Relaxed structures: P-3m1 Ta2C(01-11) on Im-3 IrAs3(110)

6 cells of Ta2C(01-11) on 2 of IrAs3(110), with [1-101] along [1-1-1]; the film is strained by +1.0% and −3.5% in the plane and +1.1% along its normal. The learned potential PET-MAD placed the film on the substrate, for up to three pairs of terminations. DFT then relaxed up to 6 Å on each side of the interface, with the rest of the substrate held and the rest of the film rigid, and the same atoms of each slab alone.

The interface (96 As, 30 C, 32 Ir and 60 Ta atoms), relaxed in r2SCAN+rVV10:
218
Lattice="7.3547 0 0 2.4516 13.8681 0 0 0 48" pbc="T T F"
Ir 3.688 0.1 6.556
Ir 8.591 7.034 6.556
As 2.456 2.018 7.068
As 4.208 3.751 7.135
As 7.359 8.952 7.068
As 9.111 10.685 7.135
As 7.445 5.174 7.388
As 4.993 12.108 7.388
As 6.2 2.348 8.386
As 3.748 9.282 8.386
As 4.979 0.222 8.452
As 2.527 7.156 8.452
As 5.957 6.207 9.13
As 3.505 13.141 9.13
Ir 1.21 1.759 9.199
Ir 3.728 5.164 9.224
Ir 6.114 8.693 9.199
Ir 8.631 12.098 9.224
As 1.498 4.181 9.273
As 6.402 11.116 9.273
As 3.383 1.268 10.182
As 4.817 3.272 10.233
As 8.287 8.202 10.182
As 2.365 10.206 10.233
As 7.402 5.165 11.005
As 4.95 12.099 11.005
As 7.384 1.555 11.354
As 3.457 6.378 11.364
As 4.933 8.489 11.354
As 8.36 13.313 11.364
Ir 3.677 0 12.244
Ir 6.129 3.467 12.244
Ir 1.226 6.934 12.244
Ir 3.677 10.401 12.244
As 1.458 0.552 13.116
As 4.869 5.375 13.116
As 6.362 7.486 13.116
As 2.417 12.309 13.116
As 4.869 1.758 13.46
As 2.417 8.692 13.46
As 7.389 3.666 14.332
As 1.458 5.679 14.332
As 4.938 10.6 14.332
As 6.362 12.613 14.332
Ir 1.226 1.734 15.246
As 3.445 2.765 15.204
Ir 3.677 5.2 15.246
Ir 6.129 8.668 15.246
As 8.348 9.699 15.204
Ir 8.58 12.135 15.246
As 6.361 0.702 15.289
As 3.91 7.636 15.289
As 5.896 4.722 16.16
As 7.32 6.735 16.16
As 3.445 11.656 16.16
As 4.868 13.669 16.16
As 4.938 1.709 17.032
As 2.486 8.643 17.032
As 0.993 2.915 17.377
As 2.486 5.026 17.377
As 5.896 9.849 17.377
As 7.389 11.96 17.377
Ir 3.677 0 18.249
Ir 6.129 3.467 18.249
Ir 1.226 6.934 18.249
Ir 3.677 10.401 18.249
As 2.417 1.908 19.121
As 3.91 4.019 19.121
As 7.32 8.842 19.121
As 8.813 10.953 19.121
As 7.32 5.225 19.465
As 4.869 12.159 19.465
As 4.938 0.199 20.337
As 6.362 2.212 20.337
As 2.486 7.133 20.337
As 3.91 9.146 20.337
As 5.896 6.232 21.209
As 3.445 13.166 21.209
Ir 1.226 1.734 21.251
As 1.458 4.169 21.294
Ir 3.677 5.2 21.251
Ir 6.129 8.668 21.251
As 6.361 11.103 21.294
Ir 8.58 12.135 21.251
As 3.445 1.255 22.166
As 4.869 3.268 22.166
As 8.348 8.189 22.166
As 2.417 10.202 22.166
As 7.389 5.176 23.037
As 4.938 12.11 23.037
As 7.389 1.559 23.382
As 3.445 6.382 23.382
As 4.938 8.493 23.382
As 8.348 13.316 23.382
Ir 3.677 0 24.254
Ir 6.129 3.467 24.254
Ir 1.226 6.934 24.254
Ir 3.677 10.401 24.254
As 4.866 5.386 25.134
As 6.362 7.482 25.144
As 2.417 12.302 25.101
As 1.448 0.548 25.151
As 4.787 1.808 25.43
As 2.44 8.679 25.481
As 7.438 3.644 26.326
As 4.972 10.589 26.325
As 6.382 12.6 26.331
As 1.476 5.697 26.396
As 3.299 2.845 27.146
As 6.237 0.707 27.216
As 8.343 9.707 27.157
Ir 8.604 12.127 27.198
Ir 1.146 1.664 27.278
Ir 3.731 5.273 27.264
As 3.922 7.692 27.338
Ir 6.17 8.643 27.261
As 6.003 4.756 28.018
As 3.509 11.694 28.072
As 7.422 6.752 28.246
As 4.95 13.691 28.224
As 4.596 1.627 28.807
As 2.424 8.799 29.143
As 6.134 9.878 29.439
As 7.512 11.805 29.375
As 7.562 1.79 29.763
As 3.555 5.421 29.886
Ir 5.687 3.45 30.017
Ir 3.849 10.518 30.093
Ta 8.476 10.467 31.515
Ta 3.25 8.071 31.601
Ta 6.411 12.731 31.569
Ta 1.958 1.185 31.681
Ta 5.373 5.78 31.707
C 4.057 0.952 31.865
C 2.11 3.277 31.907
Ta 7.382 3.522 31.866
C 7.475 5.624 31.865
C 5.388 7.868 31.862
C 8.598 12.576 31.882
Ta 6.2 0.812 31.979
C 3.246 10.191 31.981
Ta 4.178 3.088 32.092
Ta 2.187 5.409 32.105
Ta 7.543 7.733 32.104
Ta 5.508 9.987 32.122
Ta 3.364 12.382 32.077
Ta 3.11 10.078 34.047
Ta 3.924 0.82 34.064
Ta 1.91 3.151 34.121
Ta 7.222 5.475 34.117
Ta 5.167 7.758 34.078
Ta 8.397 12.399 34.051
C 6.098 0.665 34.197
C 7.353 7.608 34.239
C 3.23 12.222 34.227
C 4.073 2.956 34.257
C 2.056 5.289 34.267
C 5.29 9.903 34.266
Ta 0.911 0.506 34.416
Ta 6.241 2.792 34.443
Ta 4.224 5.11 34.431
Ta 2.181 7.426 34.45
Ta 7.484 9.745 34.444
Ta 5.416 12.045 34.434
Ta 5.919 0.51 36.417
Ta 3.876 2.821 36.417
Ta 1.833 5.132 36.417
Ta 7.144 7.444 36.417
Ta 5.101 9.755 36.417
Ta 3.059 12.066 36.417
C 0.753 0.321 36.625
C 6.064 2.632 36.625
C 4.021 4.943 36.625
C 1.978 7.255 36.625
C 7.29 9.566 36.625
C 5.247 11.877 36.625
Ta 2.942 0.132 36.834
Ta 0.899 2.443 36.834
Ta 6.211 4.755 36.834
Ta 4.168 7.066 36.834
Ta 2.125 9.377 36.834
Ta 7.437 11.689 36.834
Ta 0.575 0.138 38.823
Ta 5.886 2.45 38.823
Ta 3.843 4.761 38.823
Ta 1.8 7.072 38.823
Ta 7.112 9.384 38.823
Ta 5.069 11.695 38.823
C 0.702 2.274 39.016
C 6.014 4.585 39.016
C 3.971 6.897 39.016
C 1.928 9.208 39.016
C 7.24 11.52 39.016
C 5.197 13.831 39.016
Ta 2.872 2.095 39.151
Ta 0.83 4.406 39.151
Ta 6.141 6.718 39.151
Ta 4.098 9.029 39.151
Ta 2.055 11.34 39.151
Ta 7.367 13.652 39.151
Ta 0.596 2.182 41.141
Ta 5.908 4.494 41.141
Ta 3.865 6.805 41.141
Ta 1.822 9.116 41.141
Ta 7.134 11.428 41.141
Ta 5.091 13.739 41.141
Ta 4.839 1.772 41.426
Ta 2.796 4.083 41.426
Ta 8.108 6.394 41.426
Ta 6.065 8.706 41.426
Ta 4.022 11.017 41.426
Ta 9.334 13.328 41.426
C 2.73 1.988 41.457
C 8.041 4.299 41.457
C 5.998 6.611 41.457
C 3.955 8.922 41.457
C 9.267 11.233 41.457
C 7.224 13.545 41.457

The strained slab of P-3m1 Ta2C(01-11) alone (30 C and 60 Ta atoms), relaxed in r2SCAN+rVV10:
90
Lattice="7.3547 0 0 2.4516 13.8681 0 0 0 23.04" pbc="T T F"
C 4.118 1.018 6.647
C 2.075 3.329 6.647
C 7.387 5.64 6.647
C 5.344 7.952 6.647
C 3.301 10.263 6.647
C 8.613 12.574 6.647
Ta 1.972 1.21 6.7
Ta 7.284 3.521 6.7
Ta 5.241 5.832 6.7
Ta 3.198 8.144 6.7
Ta 8.51 10.455 6.7
Ta 6.467 12.767 6.7
Ta 6.243 0.821 6.994
Ta 4.199 3.132 6.994
Ta 2.156 5.444 6.994
Ta 7.468 7.755 6.994
Ta 5.425 10.067 6.994
Ta 3.382 12.378 6.994
Ta 3.933 0.879 8.969
Ta 1.89 3.19 8.969
Ta 7.202 5.502 8.969
Ta 5.159 7.813 8.969
Ta 3.116 10.124 8.969
Ta 8.427 12.436 8.969
C 6.108 0.701 9.143
C 4.065 3.012 9.143
C 2.022 5.324 9.143
C 7.334 7.635 9.143
C 5.291 9.946 9.143
C 3.248 12.258 9.143
Ta 0.933 0.528 9.342
Ta 6.245 2.839 9.342
Ta 4.202 5.15 9.342
Ta 2.159 7.462 9.342
Ta 7.471 9.773 9.343
Ta 5.428 12.084 9.342
Ta 5.909 0.539 11.312
Ta 3.866 2.85 11.312
Ta 1.823 5.162 11.312
Ta 7.135 7.473 11.312
Ta 5.092 9.784 11.312
Ta 3.049 12.096 11.312
C 0.743 0.35 11.52
C 6.055 2.661 11.52
C 4.012 4.973 11.52
C 1.969 7.284 11.52
C 7.281 9.595 11.52
C 5.238 11.907 11.52
Ta 2.933 0.161 11.728
Ta 0.89 2.473 11.728
Ta 6.202 4.784 11.728
Ta 4.159 7.095 11.728
Ta 2.116 9.407 11.728
Ta 7.427 11.718 11.728
Ta 0.565 0.168 13.718
Ta 5.877 2.479 13.718
Ta 3.834 4.79 13.718
Ta 1.791 7.102 13.718
Ta 7.103 9.413 13.718
Ta 5.06 11.725 13.718
C 0.693 2.304 13.911
C 6.005 4.615 13.911
C 3.962 6.926 13.911
C 1.919 9.238 13.911
C 7.23 11.549 13.911
C 5.187 13.86 13.911
Ta 2.863 2.124 14.046
Ta 0.82 4.436 14.046
Ta 6.132 6.747 14.046
Ta 4.089 9.058 14.046
Ta 2.046 11.37 14.046
Ta 7.357 13.681 14.046
Ta 0.587 2.212 16.036
Ta 5.899 4.523 16.036
Ta 3.856 6.834 16.036
Ta 1.813 9.146 16.036
Ta 7.124 11.457 16.036
Ta 5.082 13.768 16.036
Ta 4.83 1.801 16.321
Ta 2.787 4.112 16.321
Ta 8.098 6.424 16.321
Ta 6.056 8.735 16.321
Ta 4.013 11.046 16.321
Ta 9.324 13.358 16.321
C 2.72 2.017 16.352
C 8.032 4.329 16.352
C 5.989 6.64 16.352
C 3.946 8.951 16.352
C 9.258 11.263 16.352
C 7.215 13.574 16.352

The interface (96 As, 30 C, 32 Ir and 60 Ta atoms), relaxed in r2SCAN+rVV10:
218
Lattice="7.3547 0 0 2.4516 13.8681 0 0 0 48" pbc="T T F"
As 1.725 3.835 6.633
Ir 3.681 5.108 6.568
As 6.628 10.769 6.633
Ir 8.584 12.042 6.568
As 3.158 1.511 7.35
As 8.061 8.445 7.35
As 4.76 3.237 7.392
As 2.308 10.171 7.392
As 7.71 4.961 8.23
As 5.258 11.895 8.23
As 7.445 1.532 8.33
As 4.994 8.466 8.33
As 3.431 6.472 8.461
As 8.334 13.406 8.461
Ir 3.649 0.026 9.326
Ir 6.177 3.45 9.341
Ir 8.552 6.96 9.326
Ir 3.725 10.383 9.341
As 1.409 0.552 10.163
As 4.884 5.376 10.184
As 6.312 7.486 10.163
As 2.433 12.31 10.184
As 4.877 1.761 10.538
As 2.426 8.695 10.538
As 7.402 3.671 11.424
As 1.456 5.69 11.413
As 4.95 10.605 11.424
As 6.359 12.624 11.413
Ir 1.226 1.734 12.311
As 3.445 2.765 12.268
Ir 3.677 5.2 12.311
Ir 6.129 8.668 12.311
As 8.348 9.699 12.268
Ir 8.58 12.135 12.311
As 6.361 0.702 12.353
As 3.91 7.636 12.353
As 5.896 4.722 13.225
As 7.32 6.735 13.225
As 3.445 11.656 13.225
As 4.868 13.669 13.225
As 4.938 1.709 14.097
As 2.486 8.643 14.097
As 0.993 2.915 14.442
As 2.486 5.026 14.442
As 5.896 9.849 14.442
As 7.389 11.96 14.442
Ir 3.677 0 15.313
Ir 6.129 3.467 15.313
Ir 1.226 6.934 15.313
Ir 3.677 10.401 15.313
As 2.417 1.908 16.185
As 3.91 4.019 16.185
As 7.32 8.842 16.185
As 8.813 10.953 16.185
As 7.32 5.225 16.53
As 4.869 12.159 16.53
As 4.938 0.199 17.402
As 6.362 2.212 17.402
As 2.486 7.133 17.402
As 3.91 9.146 17.402
Ir 1.226 1.734 18.316
Ir 3.677 5.2 18.316
As 5.896 6.232 18.274
Ir 6.129 8.668 18.316
Ir 8.58 12.135 18.316
As 3.445 13.166 18.274
As 1.458 4.169 18.358
As 6.361 11.103 18.358
As 3.445 1.255 19.23
As 4.869 3.268 19.23
As 8.348 8.189 19.23
As 2.417 10.202 19.23
As 7.389 5.176 20.102
As 4.938 12.11 20.102
As 7.389 1.559 20.447
As 3.445 6.382 20.447
As 4.938 8.493 20.447
As 8.348 13.316 20.447
Ir 3.677 0 21.319
Ir 6.129 3.467 21.319
Ir 1.226 6.934 21.319
Ir 3.677 10.401 21.319
As 1.458 0.552 22.19
As 4.869 5.375 22.19
As 6.362 7.486 22.19
As 2.417 12.309 22.19
As 4.869 1.758 22.535
As 2.417 8.692 22.535
As 7.389 3.666 23.407
As 1.458 5.679 23.407
As 4.938 10.6 23.407
As 6.362 12.613 23.407
Ir 1.226 1.734 24.321
As 3.445 2.765 24.279
Ir 3.677 5.2 24.321
Ir 6.129 8.668 24.321
As 8.348 9.699 24.279
Ir 8.58 12.135 24.321
As 6.361 0.702 24.363
As 3.91 7.636 24.363
As 5.899 4.715 25.22
As 7.329 6.736 25.24
As 3.427 11.657 25.283
As 4.859 13.664 25.255
As 4.909 1.648 26.104
As 2.498 8.686 26.131
As 1.017 2.924 26.364
As 2.494 5.008 26.39
As 5.867 9.895 26.479
As 7.385 11.973 26.546
Ir 6.133 3.395 27.229
Ir 1.291 6.894 27.281
Ir 3.565 -0.001 27.384
Ir 3.639 10.471 27.435
As 2.433 2.106 28.107
As 7.379 8.826 28.11
As 3.894 4.1 28.177
As 8.723 10.91 28.437
As 7.473 5.005 28.482
As 4.702 12.323 28.766
As 2.659 7.178 29.319
As 4.006 9.089 29.431
As 5.559 2.531 29.474
Ir 0.587 2.766 29.633
As 0.363 0.024 29.698
As 4.453 0.228 29.733
As 5.786 5.949 29.878
Ir 6.282 8.309 30.133
Ta 1.777 8.447 31.519
Ta 5.009 13.064 31.485
Ta 3.755 6.156 31.581
Ta 7.071 10.777 31.569
Ta 5.807 3.881 31.699
C 2.881 13.24 31.782
Ta 0.556 1.548 31.856
C 3.663 4.056 31.854
C 1.628 6.324 31.896
C 4.911 11.005 31.887
C 5.777 1.747 31.996
Ta 3.625 1.924 32.039
Ta 1.55 4.236 32.015
C 7 8.706 31.963
Ta 8.12 13.493 32.019
Ta 6.911 6.557 32.146
Ta 4.722 8.931 32.147
Ta 2.735 11.132 32.09
Ta 3.062 13.431 34.049
Ta 5.899 1.886 34.113
Ta 3.866 4.211 34.06
Ta 1.859 6.52 34.076
Ta 7.143 8.841 34.052
Ta 5.099 11.166 34.059
C 3.729 2.066 34.205
C 1.705 4.376 34.208
C 2.914 11.306 34.222
C 8.234 13.61 34.223
C 7.027 6.695 34.271
C 4.967 9.015 34.271
Ta 1.576 2.243 34.444
Ta 6.885 4.538 34.431
Ta 4.834 6.861 34.426
Ta 2.772 9.174 34.447
Ta 8.084 11.483 34.413
Ta 6.058 13.786 34.394
Ta 3.932 2.218 36.407
Ta 1.889 4.53 36.407
Ta 7.2 6.841 36.407
Ta 5.157 9.152 36.407
Ta 3.114 11.464 36.407
Ta 8.426 13.775 36.407
C 3.786 0.096 36.615
C 1.743 2.407 36.615
C 7.055 4.719 36.615
C 5.012 7.03 36.615
C 2.969 9.341 36.615
C 8.28 11.653 36.615
Ta 1.597 0.285 36.824
Ta 6.908 2.596 36.824
Ta 4.865 4.907 36.824
Ta 2.822 7.219 36.824
Ta 8.134 9.53 36.824
Ta 6.091 11.841 36.824
Ta 3.964 0.278 38.813
Ta 1.921 2.59 38.813
Ta 7.233 4.901 38.813
Ta 5.19 7.212 38.813
Ta 3.147 9.524 38.813
Ta 8.459 11.835 38.813
C 1.793 0.454 39.007
C 7.105 2.765 39.007
C 5.062 5.076 39.007
C 3.019 7.388 39.007
C 8.331 9.699 39.007
C 6.288 12.01 39.007
Ta 6.978 0.633 39.141
Ta 4.935 2.944 39.141
Ta 2.892 5.256 39.141
Ta 8.204 7.567 39.141
Ta 6.161 9.878 39.141
Ta 4.118 12.19 39.141
Ta 1.899 0.546 41.131
Ta 7.211 2.857 41.131
Ta 5.168 5.168 41.131
Ta 3.125 7.48 41.131
Ta 8.437 9.791 41.131
Ta 6.394 12.102 41.131
C 7.121 0.74 41.448
Ta 5.011 0.956 41.416
C 5.078 3.051 41.448
Ta 2.968 3.268 41.416
C 3.035 5.363 41.448
Ta 8.28 5.579 41.416
C 8.346 7.674 41.448
Ta 6.237 7.89 41.416
C 6.304 9.985 41.448
Ta 4.194 10.202 41.416
C 4.261 12.297 41.448
Ta 9.506 12.513 41.416
